Relaxed surfaces of MgCuAs (Pnma)

Miller indices refer to the conventional cell with roughly a = 13.5 Å, b = 4.0 Å, c = 7.4 Å. A slab's termination, or an adsorbate's site, needn't be the most stable one. Unless it was free, the lattice is the bulk crystal's, which may come from another functional.

A (410) slab (32 As, 32 Cu and 32 Mg atoms), relaxed in r2SCAN:
96
Lattice="7.3456 0 0 0 20.7653 0 0 0 23.2774" pbc="T T F"
As 3.631 4.393 7.128
As 5.622 9.564 7.079
As 0.042 14.775 7.128
As 5.396 19.947 7.079
Mg 4.895 1.92 7.421
Mg 4.266 7.116 7.417
Mg 6.123 12.303 7.421
Mg 6.752 17.499 7.417
Cu 5.845 4.846 8.041
Cu 6.916 7.654 8.024
Cu 5.174 15.229 8.041
Cu 4.103 18.037 8.024
Cu 2.283 2.598 8.129
Cu 0.481 10.083 8.051
Cu 1.389 12.981 8.129
Cu 3.192 20.466 8.051
Mg 0.275 0.119 8.223
As 7.249 2.898 8.243
Mg 1.343 5.329 8.213
As 1.906 8.128 8.214
Mg 3.398 10.502 8.223
As 3.77 13.281 8.243
Mg 2.33 15.711 8.213
As 1.767 18.51 8.214
As 3.523 1.382 9.808
As 5.61 6.567 9.76
As 0.15 11.764 9.808
As 5.409 16.949 9.76
Mg 4.052 4.15 9.884
Mg 6.012 9.373 9.897
Mg 6.966 14.533 9.884
Mg 5.006 19.756 9.897
Cu 5.91 2.007 10.274
Cu 5.109 12.39 10.274
Cu 6.851 4.441 10.395
Cu 0.608 7.258 10.399
Cu 1.506 9.659 10.358
Cu 4.168 14.823 10.395
Cu 3.065 17.641 10.399
Cu 2.167 20.042 10.358
Mg 3.28 7.55 10.701
Mg 0.393 17.933 10.701
Mg 1.223 2.362 10.782
Mg 2.45 12.744 10.782
As 1.846 5.169 10.994
As 3.806 10.281 10.967
As 1.827 15.551 10.994
As 7.213 20.663 10.967
As 5.499 3.535 12.284
As 0.133 8.806 12.311
As 5.519 13.918 12.284
As 3.54 19.189 12.311
Mg 6.123 6.342 12.495
Mg 4.896 16.725 12.495
Mg 4.066 1.154 12.577
Mg 6.952 11.536 12.577
Cu 6.738 1.445 12.878
Cu 0.495 4.263 12.883
Cu 5.179 9.427 12.919
Cu 4.281 11.828 12.878
Cu 3.178 14.646 12.883
Cu 5.839 19.81 12.919
Cu 1.436 6.697 13.003
Cu 2.237 17.079 13.003
Mg 3.294 4.554 13.393
Mg 2.339 9.714 13.381
Mg 0.379 14.936 13.393
Mg 1.334 20.096 13.381
As 1.736 2.137 13.518
As 3.822 7.322 13.469
As 1.937 12.52 13.518
As 7.196 17.705 13.469
As 0.097 5.806 15.035
As 3.576 16.189 15.035
As 5.44 0.576 15.063
Mg 6.003 3.375 15.064
Cu 5.062 6.106 15.148
Mg 7.07 8.585 15.054
As 5.579 10.959 15.063
Mg 5.016 13.758 15.064
Cu 5.956 16.488 15.148
Mg 3.948 18.967 15.054
Cu 1.501 3.857 15.237
Cu 4.154 9.003 15.227
Cu 2.172 14.24 15.237
Cu 6.865 19.386 15.227
Cu 0.43 1.05 15.253
Cu 3.243 11.432 15.253
Mg 3.08 1.587 15.861
Mg 2.451 6.783 15.856
Mg 0.593 11.97 15.861
Mg 1.222 17.166 15.856
As 3.715 4.311 16.15
As 7.304 14.694 16.15
As 1.949 9.522 16.198
As 1.723 19.905 16.198

A (101) slab (16 As, 16 Cu and 16 Mg atoms), relaxed in r2SCAN:
48
Lattice="3.9565 0 0 0 15.3198 0 0 0 26.5705" pbc="T T F"
Mg 0.989 9.663 7.618
Cu 0.989 14.454 7.902
Mg 0.989 2.333 8.023
As 2.967 0.509 8.211
Mg 0.989 6.178 8.155
As 2.967 4.33 8.298
As 0.989 12.1 8.328
As 2.967 8.183 8.408
Cu 2.967 13.403 9.181
Mg 2.967 10.728 9.785
Cu 2.967 2.337 9.983
Cu 0.989 4.193 10.077
Cu 2.967 6.137 10.137
Cu 0.989 8.159 10.15
Mg 0.989 15.224 10.335
Cu 0.989 12.399 10.87
As 0.989 2.228 11.596
As 0.989 6.171 11.661
As 2.967 13.812 11.686
As 0.989 10.025 11.78
Mg 2.967 4.155 12.117
Mg 2.967 8.133 12.211
Cu 2.967 11.448 12.498
Mg 2.967 0.823 13.004
Mg 0.989 13.266 13.567
Cu 0.989 2.64 14.072
Mg 0.989 5.956 14.359
Mg 0.989 9.934 14.453
As 2.967 4.064 14.79
As 0.989 0.276 14.885
As 2.967 7.918 14.909
As 2.967 11.86 14.974
Cu 2.967 1.689 15.701
Mg 2.967 14.184 16.235
Cu 2.967 5.93 16.421
Cu 0.989 7.951 16.434
Cu 2.967 9.895 16.494
Cu 0.989 11.751 16.588
Mg 0.989 3.36 16.785
Cu 0.989 0.686 17.389
As 2.967 1.989 18.243
As 0.989 5.906 18.163
As 0.989 9.758 18.272
Mg 2.967 7.911 18.416
As 0.989 13.579 18.36
Mg 2.967 11.755 18.548
Cu 2.967 14.954 18.668
Mg 2.967 4.426 18.952

A (100) slab (8 As, 8 Cu and 8 Mg atoms), relaxed in r2SCAN with the first 8 atoms held:
24
Lattice="3.9565 0 0 0 7.3456 0 0 0 27.2959" pbc="T T F"
As 2.967 1.843 11.969
As 0.989 5.503 11.979
Cu 0.989 0.516 12.868
Mg 0.989 3.252 13.414
Mg 2.967 6.08 13.882
Cu 2.967 1.462 14.456
As 2.967 3.824 15.292
As 0.989 0.152 15.377
Mg 2.967 4.998 7.498
Cu 2.967 2.279 8.33
As 0.989 3.616 8.464
As 2.967 7.267 8.555
Cu 0.989 5.956 9.48
Mg 0.989 1.239 9.993
Mg 2.967 4.143 10.598
Cu 2.967 6.84 11.07
Cu 0.989 5.182 16.25
Mg 0.989 2.436 16.66
Mg 2.967 6.955 17.316
Cu 2.967 4.321 17.794
As 2.967 1.915 18.841
As 0.989 5.553 18.762
Cu 0.989 3.259 19.161
Mg 0.989 0.534 19.721

A (013) slab (40 As, 40 Cu and 40 Mg atoms), relaxed in r2SCAN:
120
Lattice="13.4439 0 0 0 13.9586 0 0 0 23.7595" pbc="T T F"
As 10.089 4.137 7.024
As 10.076 11.116 7.024
Mg 11.645 6.35 7.362
Mg 8.521 13.329 7.362
As 6.593 1.282 7.465
As 0.129 8.262 7.465
As 13.241 1.428 7.577
As 6.925 8.408 7.577
Cu 10.824 1.874 7.714
Cu 9.341 8.854 7.714
Mg 5.071 3.561 7.782
Cu 12.402 3.792 7.848
Mg 1.651 10.541 7.782
Cu 7.764 10.772 7.848
Mg 8.354 6.094 7.944
Mg 11.812 13.073 7.944
As 3.276 5.507 7.957
Cu 0.811 5.956 8.033
As 3.446 12.486 7.957
Cu 5.911 12.935 8.033
Cu 4.331 0.884 8.184
Cu 2.391 7.864 8.184
Mg 1.655 3.307 8.31
Mg 5.067 10.286 8.31
Mg 8.508 2.791 8.872
Mg 11.657 9.771 8.872
Mg 1.445 0.034 9.201
Mg 5.277 7.013 9.201
Cu 10.603 4.773 9.406
Cu 9.562 11.752 9.406
As 9.901 0.382 9.468
As 10.265 7.361 9.468
As 6.72 4.662 9.671
As 0.002 11.641 9.671
Cu 7.396 0.285 9.78
Cu 12.769 7.264 9.78
As 13.339 4.722 9.901
As 6.827 11.701 9.901
Cu 5.813 2.274 9.989
Mg 12.001 2.254 10.005
Mg 8.165 9.233 10.005
Cu 0.909 9.254 9.989
As 3.287 2.035 10.053
Cu 4.109 4.503 10.134
As 3.435 9.014 10.053
Cu 2.613 11.482 10.134
Mg 1.966 6.561 10.445
Mg 4.756 13.54 10.445
Mg 8.654 6.046 11.286
Mg 11.512 13.025 11.286
As 10.03 3.665 11.464
As 10.136 10.644 11.464
Cu 9.108 1.336 11.695
Mg 1.506 3.429 11.696
Cu 11.058 8.315 11.695
Mg 5.216 10.408 11.696
As 13.391 0.986 11.782
As 6.775 7.966 11.782
Cu 7.557 3.479 11.881
Cu 5.887 5.612 11.878
Cu 12.609 10.458 11.881
Cu 0.835 12.591 11.878
As 6.669 1.125 11.978
As 0.053 8.104 11.978
Cu 2.386 0.775 12.064
Mg 11.938 5.661 12.063
Cu 4.336 7.755 12.064
Mg 8.228 12.641 12.063
As 3.414 5.425 12.295
As 3.308 12.405 12.295
Mg 4.79 3.044 12.474
Mg 1.932 10.024 12.474
Mg 11.478 2.53 13.315
Mg 8.687 9.509 13.315
Cu 9.335 4.588 13.626
Cu 10.831 11.567 13.626
As 10.009 0.076 13.706
As 10.157 7.056 13.706
Mg 1.443 6.837 13.755
Cu 7.63 6.816 13.771
Mg 5.279 13.816 13.755
Cu 12.535 13.796 13.771
As 0.105 4.369 13.858
As 6.617 11.348 13.858
Cu 0.674 1.827 13.979
Cu 6.048 8.806 13.979
As 6.724 4.429 14.088
As 13.442 11.408 14.088
As 3.179 1.73 14.292
As 3.543 8.709 14.292
Cu 2.841 4.318 14.354
Cu 3.881 11.297 14.354
Mg 8.167 2.078 14.558
Mg 11.999 9.057 14.558
Mg 4.935 6.299 14.887
Mg 1.786 13.278 14.887
Mg 11.789 5.784 15.45
Mg 8.377 12.763 15.45
Cu 11.053 1.227 15.575
Cu 9.113 8.206 15.575
Cu 12.633 3.135 15.726
Cu 7.533 10.114 15.726
Mg 5.09 2.997 15.816
As 10.168 3.584 15.802
Mg 1.632 9.976 15.816
As 9.998 10.563 15.802
Cu 1.042 5.298 15.911
Cu 5.68 12.277 15.911
Cu 4.102 0.237 16.046
Mg 8.372 5.529 15.978
Cu 2.619 7.216 16.046
Mg 11.793 12.508 15.978
As 6.519 0.683 16.182
As 0.203 7.662 16.182
As 13.315 0.829 16.294
As 6.851 7.808 16.294
Mg 1.799 2.741 16.397
Mg 4.923 9.72 16.397
As 3.354 4.954 16.735
As 3.367 11.933 16.735
